Relaxed structures: Re3Pt on amorphous ZrO2

The learned potential PET-MAD made the oxide and the electrode by melting and quenching. DFT then relaxed the atoms toward forces of 0.1 eV/Å.

A periodic stack of oxide and electrode (O84Pt21Re61Zr42), relaxed in r2SCAN:
208
Lattice="10.5 0 0 0 10.5 0 0 0 26.8028" pbc="T T T"
O 6.747 5.049 0.024
Zr 4.999 6.266 0.055
Zr 3.636 2.708 0.203
Zr 4.023 9.536 0.225
Zr 1.464 5.983 0.311
Zr 9.61 9.469 0.768
Zr 10.276 2.471 0.948
O 8.38 7.561 0.94
Zr 7.018 1.173 1.144
O 0.673 4.361 1.227
O 0.526 7.863 1.168
O 3.578 0.688 1.306
O 0.474 0.488 1.405
O 5.447 2.818 1.36
O 5.26 8.136 1.378
O 8.219 2.909 1.6
O 7.917 9.893 1.876
O 5.116 5.687 2.014
Zr 6.903 4.448 2.065
O 2.843 2.946 2.17
O 2.884 8.898 2.235
O 2.339 6.135 2.256
Zr 7.296 7.996 2.533
Zr 2.104 0.26 2.67
O 6.127 1.027 3.022
O 7.821 5.983 3.034
Zr 4.114 7.273 2.959
O 0.12 2.631 3.063
Zr 1.004 7.652 3.102
Zr 1.523 4.231 3.248
Zr 4.515 2.535 3.408
O 0.188 5.9 3.728
O 0.778 9.566 3.816
O 6.103 3.846 3.859
O 8.88 8.196 3.88
O 5.799 7.691 3.994
O 8.836 0.687 4.178
O 3.173 1.044 4.158
O 3.301 4.101 4.376
O 2.614 7.45 4.38
Zr 8.991 6.251 4.823
Zr 6.871 0.669 4.891
Zr 9.694 2.535 4.955
O 8.588 4.305 5.066
O 0.9 3.737 5.206
Zr 9.784 9.657 5.312
O 5.278 9.868 5.347
O 5.282 1.983 5.409
O 7.769 2.145 5.943
O 10.456 7.64 5.941
O 0.039 0.97 6.041
Zr 6.554 3.759 5.962
O 7.32 6.535 6.111
O 7.765 9.64 6.099
Zr 3.815 0.499 6.227
Zr 5.894 8.101 6.182
Zr 2.672 3.981 6.36
O 4.226 7.201 6.383
Zr 2.257 7.551 6.374
O 2.315 9.589 6.48
O 2.606 2.033 6.723
O 4.691 4.192 6.696
O 1.956 5.721 7.183
Re 0.013 0.929 7.993
Re 7.699 6.691 8.14
Re 10.135 8.225 8.082
Re 8.187 9.808 8.109
Pt 0.111 3.613 8.427
Re 1.755 9.433 8.483
Pt 4.922 3.144 8.642
Pt 7.62 4.072 8.626
Pt 4.715 0.125 8.732
Re 2.262 1.625 8.685
Pt 4.721 6.009 8.882
Re 1.416 6.059 9.093
Re 6.098 8.277 9.243
Re 8.726 1.883 9.388
Re 9.517 5.716 9.683
Re 3.353 8.063 9.898
Pt 2.332 3.835 10.037
Re 8.547 8.11 10.15
Re 7.077 0.049 10.265
Re 10.033 10.192 10.285
Re 6.816 5.947 10.523
Re 6.51 2.484 10.589
Re 4.111 1.826 10.798
Re 0.342 2.158 10.768
Re 0.676 7.855 10.784
Pt 2.189 10.478 10.801
Pt 4.666 4.565 11.222
Re 4.705 9.63 11.313
Pt 8.649 3.777 11.492
Re 2.613 6.165 11.491
Re 0.489 4.964 11.868
Re 4.955 7.095 12.082
Re 7.02 8.628 12.134
Re 8.872 6.521 12.224
Pt 8.664 1.046 12.33
Re 2.342 2.802 12.515
Re 6.071 0.797 12.677
Re 2.549 8.598 12.732
Re 9.555 8.921 12.749
Re 0.774 0.484 12.888
Re 6.698 4.973 12.912
Re 5.022 2.96 13.164
Re 3.312 0.593 13.373
Re 10.433 2.825 13.407
Re 0.725 6.958 13.623
Pt 5.062 9.079 13.925
Re 7.398 2.698 14.183
Pt 1.748 4.698 14.2
Pt 9.075 4.87 14.213
Pt 3.498 6.665 14.309
Re 6.701 7.042 14.341
Re 7.619 9.888 14.391
Pt 0.619 9.202 14.933
Re 9.598 0.964 15.067
Re 3.326 2.829 15.129
Re 9.041 7.546 15.124
Re 5.345 1.018 15.209
Pt 5.305 4.687 15.189
Re 1.794 0.874 15.54
Re 3.249 9.107 15.697
Re 0.817 3.186 16.062
Re 7.526 5.503 16.323
Re 8.779 3.309 16.431
Re 10.41 5.631 16.397
Re 5.057 7.112 16.36
Re 6.106 9.379 16.508
Re 7.4 1.3 16.629
Re 1.765 7.277 16.605
Re 8.921 9.534 16.793
Pt 2.849 4.879 16.979
Re 4.769 2.69 17.17
Re 4.045 0.154 17.443
Pt 10.145 1.326 17.741
Re 2.37 2.039 17.736
Pt 1.48 9.829 17.668
Pt 7.455 7.557 17.826
Re 5.359 5.281 18.021
Re 10.244 7.713 18.016
Re 6.938 3.446 18.337
Re 0.268 3.833 18.486
Re 8.852 5.224 18.508
Pt 6.167 0.591 18.715
O 5.047 6.054 19.775
O 10.472 8.097 19.97
Zr 10.185 10.314 20.057
O 6.814 3.42 20.293
Zr 6.948 6.837 20.347
O 8.555 5.521 20.606
O 7.086 8.764 20.616
O 0.316 3.735 20.72
O 5.726 0.924 20.812
O 2.103 6.015 20.782
Zr 0.176 6.188 20.791
O 8.598 1.37 20.862
O 3.411 2.103 20.945
O 0.937 0.849 21.069
O 3.593 8.783 21.085
Zr 8.665 3.349 21.304
Zr 3.808 6.806 21.28
Zr 5.268 3.008 21.583
Zr 3.97 0.124 21.702
Zr 7.303 10.372 21.698
Zr 1.664 2.529 21.786
O 9.257 9.579 21.79
O 5.845 6.769 22.076
O 4.013 4.486 22.267
O 10.288 5.808 22.704
O 6.906 3.56 22.794
O 5.604 9.659 22.859
O 2.564 0.729 23.07
O 5.064 1.648 23.09
O 9.516 3.007 23.185
O 3.586 7.022 23.339
O 0.875 8.423 23.556
O 1.701 3.455 23.696
Zr 9.566 9.183 23.714
O 7.762 0.245 23.774
O 7.896 7.883 23.846
Zr 5.791 7.725 23.868
Zr 3.354 4.77 24.177
O 10.427 0.492 24.429
Zr 10.345 4.737 24.352
Zr 5.627 0.507 24.626
O 8.226 5.204 24.581
O 5.219 5.742 24.679
Zr 2.425 7.997 24.663
Zr 8.884 1.762 24.768
Zr 6.532 4.106 24.759
O 1.761 5.935 24.902
O 4.415 9.093 24.913
Zr 1.892 0.923 24.963
O 4.517 3.407 25.107
O 6.918 2.177 25.427
O 3.88 1.048 25.635
O 9.402 8.758 25.745
O 9.809 3.208 25.823
Zr 8.306 6.927 25.803
O 6.324 7.542 25.865
O 2.065 9.671 25.908
O 10.147 6.001 26.045
O 1.686 2.263 26.477
O 3.206 7.427 26.584
O 3.304 4.841 26.7
O 5.93 10.492 26.703
O 8.895 0.894 26.793

A periodic stack of oxide and electrode (O84Pt21Re61Zr42), relaxed in r2SCAN:
208
Lattice="10.5 0 0 0 10.5 0 0 0 27.1494" pbc="T T T"
O 6.214 9.351 0.047
Zr 7.594 0.456 0.303
Zr 2.646 2.426 0.297
Zr 9.939 2.644 0.464
O 3.503 0.489 0.567
Zr 7.39 5.124 0.697
O 1.272 3.91 0.807
O 9.385 4.524 1.187
O 3.324 5.705 1.356
O 0.538 6.593 1.398
O 0.752 1.487 1.543
O 8.251 2.159 1.528
Zr 9.375 8.106 1.455
Zr 2.36 7.749 1.703
O 6.176 0.57 2.074
O 3.793 2.541 2.117
O 0.716 9.008 2.132
O 8.763 10.069 2.115
O 6.375 4.11 2.206
O 8.118 6.681 2.267
O 3.768 9.071 2.41
Zr 4.226 0.6 2.63
Zr 0.504 4.928 2.673
Zr 4.326 4.502 2.782
Zr 0.269 0.296 3.071
Zr 7.8 3.067 3.419
O 6.318 8.574 3.379
O 5.24 6.167 3.523
O 2.187 4.211 3.614
O 2.714 7.058 3.568
Zr 7.387 10.299 3.704
O 2.222 0.577 3.824
O 9.648 3.959 3.794
O 9.187 1.343 4.003
Zr 7.335 6.938 4.107
O 0.169 6.328 4.173
Zr 4.516 8.113 4.239
O 8.685 8.597 4.162
O 6.698 1.806 4.444
O 4.543 3.676 4.649
O 4.978 10.379 4.557
O 7.329 4.845 4.745
O 0.173 10.173 5.254
Zr 1.806 6.744 5.377
Zr 2.643 3.543 5.507
O 5.819 7.183 5.649
O 2.967 8.624 5.58
Zr 9.427 4.95 5.677
O 7.826 10.393 5.84
Zr 2.174 10.458 5.816
Zr 5.481 5.122 5.941
O 3.431 5.537 5.905
O 8.53 6.771 5.936
O 0.994 4.859 5.964
O 1.021 2.214 6.06
Zr 9.189 8.662 6.148
Zr 5.652 1.13 6.173
Zr 9.477 1.331 6.198
O 3.562 1.553 6.19
O 8.828 3.156 6.265
O 0.586 7.922 6.6
O 5.911 3.062 6.786
Re 1.174 2.787 8.049
Pt 0.788 5.431 8.023
O 8.502 0.905 8.094
Pt 0.95 0.195 8.414
Re 3.429 1.492 8.384
Pt 7.085 7.91 8.509
Pt 5.189 9.851 8.516
Re 0.68 8.107 8.561
Re 5.338 3.016 8.712
Pt 5.699 5.525 8.677
Re 9.166 9.451 9.1
Re 3.002 4.176 9.162
Pt 7.974 4.031 9.449
Re 7.084 1.06 9.498
Re 9.665 1.815 9.584
Re 2.786 9.241 9.555
Re 9.5 6.496 9.701
Re 4.725 7.516 10.017
Re 0.151 4.133 10.131
Re 2.301 6.502 10.06
Re 1.939 2.085 10.475
Re 4.411 0.955 10.605
Re 7.211 6.495 10.761
Re 6.645 9.255 10.768
Re 6.263 2.82 11.146
Re 4.561 5.038 11.113
Re 0.239 0.156 11.181
Re 9.288 8.42 11.506
Re 8.302 0.651 11.667
Re 1.636 8.518 11.715
Re 2.024 4.26 11.929
Re 0.374 6.277 11.879
Re 8.654 4.492 11.954
Pt 4.199 9.154 12.034
Re 10.317 2.465 12.415
Re 2.425 0.592 12.514
Re 5.862 0.663 12.714
Pt 4.117 2.775 12.695
Re 3.135 6.649 12.825
Re 5.823 7.2 12.763
Re 6.191 4.706 13.02
Re 8.473 6.617 13.276
Pt 7.562 9.19 13.366
Pt 7.737 2.481 13.458
Pt 10.306 0.163 13.859
Re 0.173 4.736 13.948
Pt 0.127 8.029 13.923
Pt 2.598 9.072 14.322
Re 1.757 2.171 14.427
Re 2.844 4.436 14.553
Re 4.171 0.996 14.725
Re 5.207 8.949 14.703
Pt 4.757 6.109 15.024
Re 5.553 3.241 15.146
Pt 8.161 4.566 15.065
Re 6.796 0.563 15.169
Re 9.789 2.47 15.155
Re 1.945 6.614 15.27
Re 7.115 7.064 15.465
Re 8.83 8.977 15.599
Re 9.851 6.516 15.977
Re 0.716 9.37 16.26
Re 0.838 4.192 16.417
Re 3.249 2.879 16.613
Re 3.089 0.027 16.704
Re 7.555 2.547 16.683
Re 3.797 8.06 16.706
Re 8.998 0.433 16.997
Pt 0.986 1.391 16.964
Re 6.512 9.231 17.064
Re 5.354 1.293 17.26
Re 3.264 5.501 17.268
Re 7.758 5.238 17.539
Re 5.432 4.173 17.561
Pt 1.312 7.567 17.837
Re 8.389 7.642 17.916
Pt 5.668 6.82 18.106
Pt 9.684 2.988 18.153
Pt 10.236 5.539 18.442
Re 4.629 9.619 18.529
Re 7.312 0.592 18.742
Pt 1.867 3.639 18.709
Re 7.185 2.985 19.17
O 8.396 8.057 19.882
Zr 3.233 5.867 20.275
O 4.561 9.397 20.401
O 1.622 4.626 20.521
Zr 10.335 7.798 20.624
O 8.569 3.319 20.714
O 5.979 2.752 20.808
O 2.015 7.534 20.819
Zr 6.444 8.287 20.837
O 10.225 9.7 21.145
O 9.624 5.893 21.246
O 4.635 6.934 21.304
Zr 0.004 4.103 21.519
Zr 4.294 2.384 21.931
O 3.726 4.37 21.868
O 7.367 9.869 21.868
Zr 3.284 8.684 21.995
O 3.157 0.708 22.062
O 7.052 6.843 22.106
Zr 7.446 2.791 22.342
O 5.221 8.793 22.754
O 1.101 5.493 22.923
O 9.913 7.876 22.896
Zr 9.25 9.917 22.856
O 5.812 1.54 23.065
O 1.097 2.876 23.109
O 9.116 3.966 23.188
Zr 8.713 6.073 23.231
O 8.481 1.391 23.366
O 3.207 6.961 23.444
O 6.435 3.999 23.5
Zr 5.395 6.734 23.482
O 1.971 9.188 23.46
Zr 2.664 4.571 23.706
O 0.224 0.447 23.913
Zr 2.261 0.812 23.939
O 3.654 2.676 23.906
Zr 6.121 10.241 23.898
Zr 1.179 7.337 24.21
Zr 10.026 2.338 24.46
O 7.799 9.294 24.466
O 7.218 6.468 24.555
O 4.593 5.194 24.706
O 9.951 6.152 24.754
O 3.993 10.464 24.781
O 5.356 8.147 25.123
Zr 5.619 3.09 25.185
O 2.086 5.502 25.532
O 1.645 1.852 25.738
O 6.244 1.112 25.777
O 10.123 3.786 25.867
Zr 7.287 7.902 26.03
O 0.847 7.678 26.112
O 9.106 1.379 26.272
O 6.992 3.844 26.377
Zr 4.366 9.552 26.535
O 4.101 3.612 26.649
Zr 0.156 5.684 26.591
Zr 4.008 5.882 26.586
O 8.705 6.641 26.999
O 3.377 7.859 27.04
O 8.667 9.159 27.025
O 5.946 6.374 27.142

A periodic stack of oxide and electrode (O84Pt21Re61Zr42), relaxed in r2SCAN:
208
Lattice="10.5 0 0 0 10.5 0 0 0 26.853" pbc="T T T"
O 2.906 2.31 0.014
Zr 4.146 4.102 0.13
O 5.782 5.377 0.235
Zr 7.777 9.65 0.176
O 9.349 3.529 0.312
Zr 7.545 2.309 0.419
O 1.788 8.274 0.523
O 5.468 2.457 0.589
O 2.871 5.56 0.832
O 9.751 9.017 0.902
O 0.882 0.873 0.977
O 3.394 0.001 1.219
O 6.213 0.179 1.281
O 8.124 5.918 1.303
O 8.621 0.727 1.357
Zr 6.098 6.87 1.577
O 1.204 3.397 1.733
O 0.275 5.951 1.703
O 4.743 8.333 1.782
O 7.465 8.402 2.084
Zr 2.601 1.73 2.163
Zr 2.694 8.802 2.222
O 7.529 3.217 2.34
O 3.863 3.596 2.334
Zr 9.594 4.02 2.397
Zr 10.1 0.094 2.518
Zr 9.316 7.259 2.573
Zr 2.223 4.997 2.829
O 1.808 0.042 3.177
Zr 5.77 2.632 3.232
O 2.62 7.005 3.175
O 0.287 8.598 3.213
Zr 5.685 9.86 3.154
O 4.365 1.078 3.313
O 10.01 2.119 3.26
O 5.971 6.273 3.405
O 8.83 5.454 3.57
O 6.765 0.959 3.997
O 0.503 4.429 4.023
O 3.927 9.143 4.102
O 2.332 2.352 4.27
O 9.239 10.322 4.376
O 3.093 5.115 4.73
O 8.929 7.495 4.767
O 6.577 9.052 4.916
O 5.465 3.456 4.965
Zr 2.858 0.273 5.081
Zr 0.365 2.428 5.084
Zr 6.635 6.948 5.138
Zr 3.065 7.215 5.168
Zr 9.789 5.568 5.43
Zr 0.119 8.865 5.354
O 0.881 6.851 5.46
Zr 7.735 0.026 5.681
O 0.869 0.568 5.662
Zr 3.446 3.474 5.936
O 7.504 5.349 5.948
O 2.161 8.951 5.875
O 9.314 3.478 6.014
O 4.863 6.99 5.952
O 3.778 1.487 6.362
O 1.47 3.65 6.383
O 6.996 1.696 6.651
Zr 6.59 3.711 6.797
O 9.238 9.341 6.756
O 4.711 4.255 7.398
Re 9.123 3.885 8.006
Pt 10.335 6.352 8.161
Re 1.124 3.776 8.323
Re 7.767 1.306 8.504
Pt 3.019 1.807 8.559
Re 9.402 10.063 8.551
Pt 3.273 9.541 8.693
Pt 7.871 5.899 8.994
Pt 6.258 8.05 9.086
Re 3.97 4.423 9.234
Pt 0.982 8.39 9.643
Pt 5.402 1.622 9.694
Re 9.844 2.115 9.665
Re 1.795 5.722 9.717
Re 3.837 7.178 9.723
Re 1.231 0.547 9.932
Re 8.899 8.032 9.869
Pt 7.283 3.55 9.97
Re 9.922 4.652 10.441
Re 5.736 5.712 10.425
Re 7.282 10.079 10.397
Re 2.057 3.212 10.621
Re 4.695 9.78 10.699
Re 4.615 3.265 11.665
Re 3.193 1.034 11.803
Re 8.085 5.894 11.833
Re 0.339 6.93 11.828
Re 2.804 7.998 11.829
Re 3.182 5.402 11.935
Re 5.882 7.834 11.875
Re 8.892 0.539 12.058
Re 0.742 9.747 12.064
Re 0.435 2.08 12.16
Re 8.369 3.057 12.241
Pt 6.093 1.136 12.303
Re 8.747 8.418 12.341
Re 5.839 5.16 12.917
Re -0.001 4.657 12.961
Pt 4.213 9.542 13.433
Re 2.335 3.461 13.484
Re 1.919 6.271 13.939
Re 6.957 9.593 13.895
Re 1.738 0.753 13.981
Re 4.396 6.897 14.052
Re 7.29 7.104 14.102
Re 6.146 3.092 14.23
Re 7.995 1.4 14.279
Re 4.126 1.629 14.271
Re 8.399 4.708 14.33
Re 1.672 8.744 14.431
Re 9.753 9.856 14.467
Re 9.885 7.056 14.579
Re 10.307 2.354 14.813
Re 0.565 4.665 15.649
Pt 3.262 4.944 15.747
Re 5.55 8.38 15.691
Re 6.092 5.473 15.826
Pt 6.098 0.547 16.034
Re 3.475 10.152 16.032
Re 8.187 8.626 16.099
Re 2.389 2.356 16.204
Re 7.784 3.238 16.388
Re 0.718 0.358 16.531
Re 4.965 3.034 16.529
Re 2.859 7.653 16.544
Re 0.418 8.006 16.693
Re 8.705 0.836 16.766
Re 8.948 5.638 16.766
Re 10.356 2.947 17.336
Re 6.723 7.114 17.717
Pt 4.354 6.148 17.878
Re 3.868 1.154 18.09
Pt 4.758 8.939 18.137
Pt 0.713 5.63 18.164
Re 2.133 9.519 18.237
Pt 6.512 1.846 18.405
Pt 2.971 3.77 18.384
Pt 6.708 4.541 18.364
Pt 7.333 9.659 18.448
Pt 9.971 9.977 18.624
Pt 9.087 7.385 18.691
Re 1.373 1.521 18.75
O 1.671 6.381 19.985
O 4.076 1.075 20.192
O 2.346 9.471 20.247
O 5.546 4.91 20.366
Zr 3.562 5.908 20.442
O 3.037 3.899 20.575
O 9.904 8.383 20.586
Zr 4.448 9.602 20.639
O 0.858 1.607 20.722
Zr 4.857 2.893 20.667
O 9.541 4.695 21.147
Zr 7.469 4.844 21.233
O 7.056 6.88 21.339
O 4.391 7.615 21.281
Zr 0.677 9.923 21.325
Zr 0.204 6.53 21.357
Zr 8.01 8.687 21.54
O 6.233 9.746 21.655
O 6.682 3.074 21.767
Zr 0.419 3.256 21.909
O 1.424 8.036 22.3
O 1.18 5.144 22.519
O 9.262 10.099 22.488
O 4.348 2.461 22.634
O 4.005 5.518 22.59
O 9.273 7.142 22.727
Zr 5.58 6.831 22.831
O 3.889 10.128 22.782
O 1.421 0.02 23.1
O 9.555 2.563 23.084
O 6.682 5.105 23.284
O 1.821 2.865 23.44
O 7.017 1.174 23.521
O 7.231 8.431 23.547
Zr 2.949 1.219 23.735
Zr 6.013 3.039 23.78
Zr 5.759 9.966 23.788
Zr 2.675 4.763 23.897
Zr 2.538 8.535 23.893
Zr 8.962 0.924 24.036
O 4.596 8.102 24.024
Zr 9.109 7.747 24.584
O 4.79 1.237 24.78
O 4.33 3.974 24.946
O 2.567 6.584 24.855
O 0.691 8.168 25.068
O 9.215 9.646 25.319
O 2.645 10.15 25.336
O 0.195 1.271 25.373
O 7.221 3.563 25.536
O 9.783 6.041 25.619
O 1.503 4.415 25.728
O 7.761 0.95 25.885
O 5.917 9.608 25.854
O 7.608 7.41 26.025
Zr 7.944 5.378 26.287
Zr 0.661 9.878 26.275
Zr 1.256 6.433 26.479
Zr 0.808 2.756 26.608
Zr 4.715 0.54 26.71

A periodic stack of oxide and electrode (O84Pt21Re61Zr42), relaxed in r2SCAN:
208
Lattice="10.5 0 0 0 10.5 0 0 0 26.4608" pbc="T T T"
Zr 6.707 1.448 0.006
O 8.269 10.374 0.01
Zr 3.902 9.851 0.146
O 8.654 2.643 0.214
Zr 8.08 4.665 0.231
Zr 0.678 7.207 0.178
Zr 4.372 6.487 0.295
O 4.58 1.344 0.808
O 5.927 9.35 1.099
O 8.344 6.847 1.186
O 10.367 1.183 1.515
O 3.635 8.084 1.471
O 0.103 8.949 1.501
O 10.009 4.046 1.557
O 2.022 3.257 1.709
O 2.529 0.192 1.897
O 7.156 1.303 2.1
O 7.484 4.112 2.088
O 5.019 5.818 2.095
O 0.423 6.438 2.066
Zr 3.514 1.919 2.363
Zr 8.869 2.413 2.458
Zr 0.93 4.562 2.976
Zr 9.188 7.312 3.043
Zr 6.409 10.033 2.961
Zr 0.765 10.315 2.964
O 8.198 9.11 3.116
Zr 4.036 7.267 3.302
Zr 6.346 4.737 3.571
O 4.724 0.693 3.688
O 4.617 3.313 3.696
O 2.508 5.877 3.782
O 9.744 0.905 3.945
O 10.016 3.385 3.873
O 5.644 8.321 3.859
O 7.727 6.168 4.182
O 0.006 8.734 4.24
O 2.771 8.483 4.438
O 1.938 3.374 4.503
O 10.3 6.046 4.475
O 1.778 0.632 4.639
O 7.158 3.216 4.579
O 4.979 5.951 4.838
O 7.067 0.347 4.896
Zr 5.694 1.927 5.09
Zr 1.316 7.217 5.178
Zr 3.405 4.484 5.3
Zr 8.858 9.983 5.255
Zr 0.338 2.271 5.419
Zr 6.275 7.498 5.757
O 8.16 8.221 5.765
Zr 3.199 10.037 5.805
Zr 9.097 5.623 6.172
O 4.873 3.532 6.315
O 4.462 0.925 6.446
O 9.886 3.88 6.394
O 2.236 5.675 6.368
O 4.815 8.712 6.367
O 9.565 0.947 6.556
O 7.184 5.962 6.908
Pt 0.39 7.41 7.541
Pt 1.827 2.211 7.895
Pt 2.011 9.531 8.148
Re 4.421 3.17 8.186
Re 1.55 4.988 8.184
Pt 6.059 8.886 8.243
Re 9.675 1.619 8.429
Re 4.17 0.681 8.543
Pt 6.762 1.889 8.564
Re 7.441 6.19 8.839
Re 8.579 3.642 9.426
Re 9.846 5.944 9.485
Re 6.029 4.283 9.643
Pt 2.241 7.254 9.718
Re 3.255 4.738 9.818
Pt 5.023 7.005 9.818
Pt 10.261 8.61 9.814
Re 8.339 0.114 9.912
Re 0.976 0.602 10.004
Re 0.759 3.31 10.095
Re 5.812 0.077 10.302
Re 7.522 8.277 10.427
Re 3.191 1.897 10.466
Re 3.297 9.565 10.707
Re 6.952 2.279 11.17
Re 9.55 1.939 11.408
Pt 1.305 5.432 11.581
Re 9.171 4.63 11.654
Pt 6.619 6.025 11.805
Pt 4.761 3.734 11.875
Re 9.355 7.146 12.016
Re 5.489 8.632 12.01
Re 9.675 9.84 12.033
Re 3.672 6.718 12.087
Re 1.392 8.149 12.079
Re 1.563 0.537 12.425
Re 4.759 0.845 12.41
Re 7.548 0.444 12.918
Re 0.46 3.32 13.115
Re 3.284 9.452 13.358
Pt 2.991 2.441 13.51
Pt 8.197 3.031 13.551
Re 7.703 8.363 13.577
Re 2.728 4.971 13.863
Re 5.337 5.022 14.016
Pt 0.225 5.875 13.958
Re 9.975 1.012 14.141
Pt 8.012 5.691 14.059
Re 5.645 2.411 14.291
Re 0.094 8.698 14.274
Pt 5.178 7.673 14.416
Pt 2.491 7.399 14.674
Re 5.901 10.254 14.828
Pt 3.56 0.742 15.491
Re 7.762 1.443 15.573
Re 1.257 2.791 15.567
Re 1.186 10.392 15.627
Re 9.465 4.15 15.764
Re 8.428 9.463 15.798
Re 3.781 3.512 15.987
Re 6.746 4.231 16.007
Re 9.651 6.817 16.112
Re 7.049 7.096 16.182
Re 1.552 5.29 16.369
Re 4.522 5.989 16.364
Re 4.626 8.677 16.772
Re 10.027 1.403 16.889
Re 5.628 1.75 16.921
Re 1.447 8.053 16.882
Re 6.514 9.957 17.604
Re 2.691 2.143 17.782
Re 7.992 2.664 17.831
Re 10.387 9.686 17.917
Pt 2.765 10.075 17.947
Re 0.439 3.652 17.993
Re 8.266 5.313 17.972
Pt 8.439 8.092 18.227
Pt 5.525 4.289 18.265
Re 2.942 4.886 18.403
Re 0.271 6.429 18.365
Re 5.854 7.022 18.36
Re 3.214 7.285 18.532
O 7.943 1.969 19.738
O 6.377 10.081 19.676
O 2.953 2.209 19.767
O 0.001 10.065 19.861
O 0.302 3.128 20.018
O 8.341 5.087 20.161
Zr 1.352 8.504 20.346
O 6.098 7.106 20.448
Zr 1.197 1.262 20.504
O 5.346 4.231 20.464
O 2.821 4.77 20.539
O 0.081 6.738 20.471
Zr 8.384 10.488 20.457
O 3.368 7.722 20.558
Zr 8.194 7.045 20.696
Zr 4.567 9.638 20.655
Zr 0.831 4.844 20.802
Zr 7.311 3.487 20.854
O 2.522 10.152 20.938
Zr 4.459 6.016 21.337
O 4.699 0.948 21.535
Zr 3.986 2.876 21.475
O 9.929 1.073 21.616
O 8.666 8.811 21.655
O 7.444 0.593 22.188
O 2.09 2.132 22.241
O 6.029 2.946 22.412
O 8.706 3.476 22.368
O 0.904 8.695 22.481
O 5.215 9.148 22.608
O 9.061 6.482 22.724
O 3.811 4.459 22.793
O 0.952 4.881 22.84
O 5.975 5.956 22.841
O 3.457 7.034 23.097
Zr 5.733 0.71 23.369
Zr 9.012 1.509 23.35
Zr 9.578 8.309 23.498
Zr 9.525 4.755 23.748
Zr 2.359 8.605 23.938
Zr 5.655 7.569 23.972
O 4.382 2.258 24.093
Zr 2.395 1.849 24.218
Zr 5.761 4.007 24.214
Zr 2.469 5.409 24.245
O 9.902 10.355 24.206
O 7.481 8.433 24.29
O 7.216 1.774 24.443
O 10.193 2.802 24.409
O 1.032 7.039 24.431
O 3.111 10.458 24.401
O 7.671 4.802 24.65
O 4.446 5.343 25.05
O 2.089 3.629 25.198
O 4.11 8.174 25.318
O 5.584 10.489 25.323
O 9.599 8.203 25.661
O 1.224 1.255 25.828
O 10.056 5.108 25.764
O 6.237 6.937 25.97
O 1.695 9.011 25.956
O 6.205 3.49 26.219
Zr 10.348 10.271 26.303
Zr 0.443 3.082 26.442
O 2.383 6.086 26.355
Zr 7.595 8.422 26.412
